Relaxed surfaces of AlFe4Ir3 (P21/m)

Miller indices refer to the conventional cell with roughly a = 5.9 Å, b = 4.2 Å, c = 8.4 Å, beta = 90.2°. A slab's termination, or an adsorbate's site, needn't be the most stable one. Unless it was free, the lattice is the bulk crystal's, which may come from another functional.

A (010) slab (6 Al, 24 Fe and 18 Ir atoms, net moment 84.8 μB), relaxed in r2SCAN:
48
Lattice="5.9446 0 0 0.0886 8.4358 0 0 0 24.7955" pbc="T T F"
Fe 1.525 3.216 7.105
Fe 4.442 3.202 7.121
Fe 1.543 7.383 7.113
Al 4.601 7.47 7.072
Ir 2.957 1.102 7.246
Fe 3.031 5.268 7.241
Ir 0.014 1.122 7.256
Ir 5.955 5.29 7.284
Fe 4.43 1.104 9.231
Fe 3.007 3.224 9.22
Fe 1.595 5.226 9.248
Ir 3.058 7.346 9.241
Al 1.483 1.051 9.267
Ir 5.97 3.187 9.263
Fe 4.459 5.255 9.289
Ir 0.087 7.373 9.27
Ir 2.977 1.074 11.349
Fe 1.571 3.19 11.341
Fe 4.419 3.214 11.338
Fe 1.6 7.324 11.336
Al 4.549 7.382 11.35
Ir 5.932 1.071 11.355
Fe 3.014 5.235 11.365
Ir 0.062 5.255 11.37
Al 1.484 1.053 13.446
Fe 3.019 3.2 13.43
Ir 5.971 3.181 13.426
Ir 0.101 7.365 13.44
Ir 3.056 7.362 13.447
Fe 4.433 1.111 13.46
Fe 1.614 5.222 13.457
Fe 4.462 5.246 13.455
Ir 5.946 1.063 15.526
Fe 1.574 3.181 15.507
Fe 4.438 3.209 15.547
Ir 0.064 5.248 15.533
Al 4.55 7.384 15.529
Ir 2.975 1.09 15.554
Fe 3.026 5.212 15.575
Fe 1.603 7.332 15.564
Ir 0.079 3.146 17.512
Ir 3.076 7.334 17.55
Ir 6.019 7.314 17.54
Fe 3.002 3.167 17.554
Al 1.432 0.966 17.724
Fe 4.49 1.053 17.683
Fe 1.592 5.234 17.674
Fe 4.508 5.22 17.691

A (010) slab with O added as an adsorbate (12 Al, 48 Fe, 36 Ir and 1 O atoms, net moment 170.3 μB), relaxed in r2SCAN with the first 48 atoms held:
97
Lattice="-5.856 8.4358 0 -6.0332 -8.4358 0 0 0 24.7955" pbc="T T F"
Al -7.377 -0.966 5.822
Al -1.432 -0.966 5.822
Fe -7.536 -5.234 5.871
Fe -4.508 -5.22 5.855
Fe -10.435 -1.053 5.863
Fe -4.49 -1.053 5.863
Fe -7.448 3.202 5.871
Fe -4.42 3.216 5.855
Ir -6.019 -7.314 6.006
Fe -8.947 -3.167 5.991
Fe -3.002 -3.167 5.991
Ir -6.023 -3.146 6.034
Ir -8.932 1.102 5.996
Ir -5.931 1.122 6.006
Ir -2.987 1.102 5.996
Ir -5.935 5.29 6.034
Ir -6.008 -5.248 8.013
Fe -7.519 -3.181 8.039
Fe -4.438 -3.209 7.998
Ir -8.92 -1.09 7.991
Ir -5.946 -1.063 8.02
Ir -2.975 -1.09 7.991
Al -10.406 1.051 8.017
Fe -7.459 1.104 7.981
Al -4.462 1.051 8.017
Fe -1.514 1.104 7.981
Fe -8.882 3.224 7.97
Ir -5.92 3.187 8.013
Fe -2.938 3.224 7.97
Fe -4.35 5.226 7.998
Fe -7.43 5.255 8.039
Ir -5.858 7.373 8.02
Ir -6.046 -7.365 10.105
Fe -7.559 -5.222 10.088
Fe -4.462 -5.246 10.091
Fe -8.964 -3.2 10.115
Ir -5.971 -3.181 10.12
Fe -3.019 -3.2 10.115
Fe -10.378 -1.111 10.086
Al -7.429 -1.053 10.1
Fe -4.433 -1.111 10.086
Al -1.484 -1.053 10.1
Ir -8.912 1.074 10.099
Ir -5.957 1.071 10.105
Ir -2.968 1.074 10.099
Fe -7.47 3.214 10.088
Fe -4.374 3.19 10.091
Ir -5.882 5.255 10.12
Ir -6.008 -5.257 12.177
Fe -7.518 -3.194 12.208
Fe -4.423 -3.217 12.209
Ir -8.922 -1.077 12.189
Ir -5.929 -1.074 12.188
Ir -2.977 -1.073 12.21
Al -10.407 1.051 12.193
Fe -7.456 1.109 12.204
Al -4.453 1.052 12.202
Fe -1.516 1.108 12.214
Fe -8.869 3.197 12.171
Ir -5.914 3.179 12.178
Fe -2.922 3.195 12.183
Fe -7.422 5.243 12.211
Fe -4.332 5.22 12.21
Ir -5.847 7.36 12.187
Fe -4.449 -5.263 14.244
Ir -6.031 -7.385 14.27
Fe -7.539 -5.231 14.304
Fe -8.956 -3.233 14.318
Ir -5.972 -3.198 14.291
Fe -3.007 -3.228 14.323
Fe -10.385 -1.12 14.297
Al -7.424 -1.07 14.26
Fe -4.435 -1.108 14.324
Al -1.477 -1.057 14.288
Ir -8.912 1.072 14.296
Ir -5.945 1.053 14.268
Ir -2.965 1.099 14.342
Fe -7.463 3.201 14.287
Fe -4.366 3.183 14.262
Ir -5.875 5.237 14.298
Ir -5.912 -5.325 16.238
Ir -5.908 3.11 16.24
Ir -8.906 -1.065 16.268
Ir -5.995 -1.149 16.286
Ir -2.949 -1.111 16.308
Fe -8.892 3.162 16.313
Ir -5.846 7.289 16.294
Fe -4.439 -3.206 16.423
Fe -7.408 1.04 16.425
Fe -2.972 3.004 16.419
Fe -7.387 5.21 16.43
Fe -7.457 -3.258 16.505
Al -10.455 0.949 16.477
Al -4.557 0.914 16.478
Fe -1.415 1.008 16.458
Fe -4.382 5.209 16.526
O -8.93 -3.92 17.512

A (010) slab with O added as an adsorbate (12 Al, 48 Fe, 36 Ir and 1 O atoms, net moment 170.6 μB), relaxed in r2SCAN with the first 48 atoms held:
97
Lattice="-5.856 8.4358 0 -6.0332 -8.4358 0 0 0 24.7955" pbc="T T F"
Al -7.377 -0.966 5.822
Al -1.432 -0.966 5.822
Fe -7.536 -5.234 5.871
Fe -4.508 -5.22 5.855
Fe -10.435 -1.053 5.863
Fe -4.49 -1.053 5.863
Fe -7.448 3.202 5.871
Fe -4.42 3.216 5.855
Ir -6.019 -7.314 6.006
Fe -8.947 -3.167 5.991
Fe -3.002 -3.167 5.991
Ir -6.023 -3.146 6.034
Ir -8.932 1.102 5.996
Ir -5.931 1.122 6.006
Ir -2.987 1.102 5.996
Ir -5.935 5.29 6.034
Ir -6.008 -5.248 8.013
Fe -7.519 -3.181 8.039
Fe -4.438 -3.209 7.998
Ir -8.92 -1.09 7.991
Ir -5.946 -1.063 8.02
Ir -2.975 -1.09 7.991
Al -10.406 1.051 8.017
Fe -7.459 1.104 7.981
Al -4.462 1.051 8.017
Fe -1.514 1.104 7.981
Fe -8.882 3.224 7.97
Ir -5.92 3.187 8.013
Fe -2.938 3.224 7.97
Fe -4.35 5.226 7.998
Fe -7.43 5.255 8.039
Ir -5.858 7.373 8.02
Ir -6.046 -7.365 10.105
Fe -7.559 -5.222 10.088
Fe -4.462 -5.246 10.091
Fe -8.964 -3.2 10.115
Ir -5.971 -3.181 10.12
Fe -3.019 -3.2 10.115
Fe -10.378 -1.111 10.086
Al -7.429 -1.053 10.1
Fe -4.433 -1.111 10.086
Al -1.484 -1.053 10.1
Ir -8.912 1.074 10.099
Ir -5.957 1.071 10.105
Ir -2.968 1.074 10.099
Fe -7.47 3.214 10.088
Fe -4.374 3.19 10.091
Ir -5.882 5.255 10.12
Ir -6 -5.248 12.181
Fe -7.519 -3.189 12.204
Fe -4.415 -3.21 12.211
Ir -8.926 -1.076 12.182
Ir -5.93 -1.07 12.184
Ir -2.978 -1.073 12.206
Al -10.407 1.061 12.2
Fe -7.456 1.11 12.206
Al -4.464 1.055 12.204
Fe -1.505 1.116 12.22
Fe -8.87 3.21 12.178
Ir -5.922 3.183 12.178
Fe -2.93 3.2 12.168
Fe -7.433 5.247 12.209
Fe -4.334 5.225 12.206
Ir -5.848 7.369 12.192
Al -7.429 -1.036 14.247
Ir -6.02 -7.356 14.295
Fe -7.553 -5.217 14.281
Fe -4.447 -5.238 14.288
Fe -8.957 -3.218 14.313
Ir -5.968 -3.174 14.278
Fe -10.382 -1.082 14.299
Fe -4.44 -1.094 14.324
Al -1.48 -1.041 14.294
Ir -8.912 1.103 14.29
Ir -5.957 1.068 14.284
Ir -2.969 1.095 14.31
Fe -7.457 3.212 14.302
Fe -4.374 3.184 14.252
Ir -5.885 5.258 14.282
Fe -3.011 -3.227 14.362
Ir -6.023 -5.264 16.243
Ir -8.887 -1.165 16.245
Ir -5.851 3.172 16.247
Ir -6.012 -1.097 16.281
Ir -2.971 -1.083 16.308
Fe -2.959 3.16 16.309
Ir -5.838 7.363 16.295
Fe -7.476 -3.224 16.445
Fe -1.442 1.062 16.445
Fe -8.887 3.264 16.447
Fe -7.361 5.268 16.439
Fe -4.366 5.251 16.431
Fe -4.485 -3.167 16.45
Al -4.538 0.967 16.465
Fe -7.432 1.076 16.526
Al -10.413 1.009 16.574
O -8.993 1.67 17.503

A (010) slab (12 Al, 48 Fe and 36 Ir atoms, net moment 170.1 μB), relaxed in r2SCAN with the first 48 atoms held:
96
Lattice="-5.856 8.4358 0 -6.0332 -8.4358 0 0 0 24.7955" pbc="T T F"
Al -7.377 -0.966 5.822
Al -1.432 -0.966 5.822
Fe -7.536 -5.234 5.871
Fe -4.508 -5.22 5.855
Fe -10.435 -1.053 5.863
Fe -4.49 -1.053 5.863
Fe -7.448 3.202 5.871
Fe -4.42 3.216 5.855
Ir -6.019 -7.314 6.006
Fe -8.947 -3.167 5.991
Fe -3.002 -3.167 5.991
Ir -6.023 -3.146 6.034
Ir -8.932 1.102 5.996
Ir -5.931 1.122 6.006
Ir -2.987 1.102 5.996
Ir -5.935 5.29 6.034
Ir -6.008 -5.248 8.013
Fe -7.519 -3.181 8.039
Fe -4.438 -3.209 7.998
Ir -8.92 -1.09 7.991
Ir -5.946 -1.063 8.02
Ir -2.975 -1.09 7.991
Al -10.406 1.051 8.017
Fe -7.459 1.104 7.981
Al -4.462 1.051 8.017
Fe -1.514 1.104 7.981
Fe -8.882 3.224 7.97
Ir -5.92 3.187 8.013
Fe -2.938 3.224 7.97
Fe -4.35 5.226 7.998
Fe -7.43 5.255 8.039
Ir -5.858 7.373 8.02
Ir -6.046 -7.365 10.105
Fe -7.559 -5.222 10.088
Fe -4.462 -5.246 10.091
Fe -8.964 -3.2 10.115
Ir -5.971 -3.181 10.12
Fe -3.019 -3.2 10.115
Fe -10.378 -1.111 10.086
Al -7.429 -1.053 10.1
Fe -4.433 -1.111 10.086
Al -1.484 -1.053 10.1
Ir -8.912 1.074 10.099
Ir -5.957 1.071 10.105
Ir -2.968 1.074 10.099
Fe -7.47 3.214 10.088
Fe -4.374 3.19 10.091
Ir -5.882 5.255 10.12
Ir -6.007 -5.254 12.176
Fe -7.516 -3.188 12.205
Fe -4.42 -3.213 12.208
Ir -8.922 -1.073 12.198
Ir -5.932 -1.07 12.192
Ir -2.978 -1.074 12.198
Al -10.406 1.054 12.196
Fe -7.456 1.112 12.209
Al -4.461 1.054 12.196
Fe -1.512 1.112 12.209
Fe -8.871 3.202 12.18
Ir -5.918 3.182 12.176
Fe -2.926 3.202 12.181
Fe -7.427 5.247 12.205
Fe -4.332 5.223 12.208
Ir -5.844 7.366 12.192
Ir -6.033 -7.37 14.276
Fe -4.461 -5.252 14.258
Fe -7.54 -5.224 14.298
Fe -8.953 -3.221 14.326
Ir -5.971 -3.185 14.284
Fe -3.008 -3.221 14.326
Fe -10.376 -1.1 14.317
Fe -4.431 -1.101 14.316
Al -7.428 -1.048 14.281
Al -1.483 -1.048 14.281
Ir -8.913 1.093 14.304
Ir -5.943 1.065 14.276
Ir -2.969 1.092 14.304
Fe -7.451 3.212 14.298
Fe -4.372 3.183 14.258
Ir -5.882 5.251 14.284
Ir -5.956 -5.29 16.264
Ir -8.904 -1.1 16.302
Ir -5.958 -1.122 16.293
Ir -2.959 -1.101 16.302
Ir -5.867 3.145 16.263
Fe -8.889 3.168 16.308
Fe -2.945 3.169 16.305
Ir -5.87 7.314 16.293
Fe -7.471 -3.215 16.442
Fe -4.442 -3.202 16.427
Fe -7.399 1.053 16.433
Fe -1.455 1.054 16.434
Fe -7.382 5.22 16.441
Fe -4.355 5.235 16.427
Al -10.459 0.966 16.474
Al -4.514 0.966 16.474
